Relaxed point defects in Ag5Ga6O12 (I-4)

Each is one defect in a periodic cell, named by the atoms that it adds and removes. Nearby atoms may have rearranged, and its site needn't be the most stable one. Unless it was free, the lattice is the bulk crystal's, which may come from another functional.

One O vacancy (Ag20Ga24O47, net moment 1.6 μB), relaxed in r2SCAN:
91
Lattice="0 10.1822 0 10.1822 0 0 2.5455 -7.6366 -12.2003" pbc="T T T"
O 6.052 1.297 -11.392
O 9.215 -6.444 -11.314
O 10.97 1.207 -11.331
O 10.918 -3.895 -11.171
O 9.214 -1.281 -11.215
O 4.301 -1.183 -11.06
O 5.948 -3.847 -11.018
Ag 2.468 -0.054 -10.76
Ag 2.61 -4.977 -10.373
Ga 10.135 -2.529 -10.272
Ga 10.166 2.524 -10.338
Ag 7.731 -5.093 -10.241
Ga 5.107 -2.498 -10.097
Ag 7.645 -0.013 -10.149
Ga 5.36 2.089 -9.971
O 3.74 1.65 -9.363
O 11.51 3.404 -9.402
O 11.478 -1.629 -9.325
O 8.984 1.709 -9.166
O 3.818 -3.375 -9.118
O 8.935 -3.335 -9.103
O 6.371 3.307 -9.125
O 6.353 -1.654 -9.036
Ag 10.218 -5.13 -8.395
Ag 5.111 -5.105 -8.257
Ga 2.51 2.544 -8.297
Ga 2.484 -2.487 -8.212
Ag 10.154 -0.079 -8.173
Ga 7.659 -2.525 -8.076
Ga 7.753 2.552 -8.11
Ag 5.098 0.041 -7.975
O 3.338 3.818 -7.259
O 1.641 -3.78 -7.197
O 1.684 1.308 -7.213
O 6.795 -3.834 -7.11
O 3.317 -1.227 -7.147
O 6.872 1.287 -7.094
O 8.567 3.858 -7.132
O 8.498 -1.276 -7.007
Ag 5.02 2.526 -6.196
Ga 2.497 5.093 -6.223
Ag 5.051 -2.534 -6.122
Ga 2.491 0.061 -6.118
Ga 7.666 5.086 -6.1
Ag 10.211 -2.568 -5.998
Ga 7.648 0.01 -6.004
Ag 10.188 2.477 -6.022
O 6.362 4.181 -5.162
O 3.794 5.892 -5.189
O 1.225 -0.755 -5.061
O 6.299 -0.839 -5.085
O 3.786 0.872 -5.083
O 1.25 4.279 -5.138
O 8.885 5.915 -5.003
O 8.881 0.865 -4.942
Ag 2.503 -2.549 -4.183
Ga 5.083 5.053 -4.172
Ga 5.021 -0.022 -4.033
Ag 2.388 2.527 -4.034
Ga 10.192 5.073 -4.021
Ag 7.623 7.666 -3.981
Ga 10.164 0.006 -3.928
Ag 7.624 2.62 -3.934
O 4.225 3.752 -3.178
O 5.895 6.333 -3.149
O 4.132 -1.293 -3.048
O 9.314 -1.297 -2.958
O 5.938 1.191 -2.995
O 9.431 3.793 -2.955
O 0.881 6.344 -3.004
O 0.866 1.239 -2.877
Ag 2.601 5.023 -2.226
Ga 5.087 2.527 -2.072
Ga 5.008 7.566 -2.089
Ga 10.121 2.475 -1.863
Ag 7.596 5.054 -1.928
Ga 10.166 7.588 -1.948
Ag 2.51 -0.052 -1.669
Ag 7.515 -0.054 -1.601
O 6.369 8.394 -1.192
O 8.66 1.664 -1.141
O 3.663 1.82 -1.133
O 6.267 3.452 -1.06
O 3.754 6.667 -1.119
O 8.881 6.68 -1.023
O 1.229 8.44 -0.907
O 0.937 3.105 -0.457
Ga 2.693 3.031 -0.256
Ga 7.541 7.519 -0.086
Ga 7.493 2.565 -0.026
Ga 2.603 7.561 -0.049
